Relaxed structures from a DFT study of the gas-phase oxidative addition CoCp(CO) + H2 → CoH2Cp(CO)

They can include metastable forms and fragments. Learned potentials proposed many of the starting structures.

A free molecule (6 C, 1 Co, 7 H and 1 O atoms, singlet), relaxed in ωB97X-D3(BJ):
15
pbc="F F F"
Co -0.409 0.553 -0.366
C 0.387 -1.382 -0.312
H 0.405 -2.085 -1.144
C -0.645 -1.251 0.648
H -1.572 -1.822 0.676
C -0.288 -0.188 1.539
H -0.883 0.172 2.377
C 0.998 0.302 1.148
H 1.542 1.118 1.622
C 1.409 -0.417 -0.001
H 2.333 -0.265 -0.558
C -0.411 1.073 -2.023
O -0.45 1.45 -3.1
H -0.583 1.956 -0.071
H -1.832 0.788 -0.437
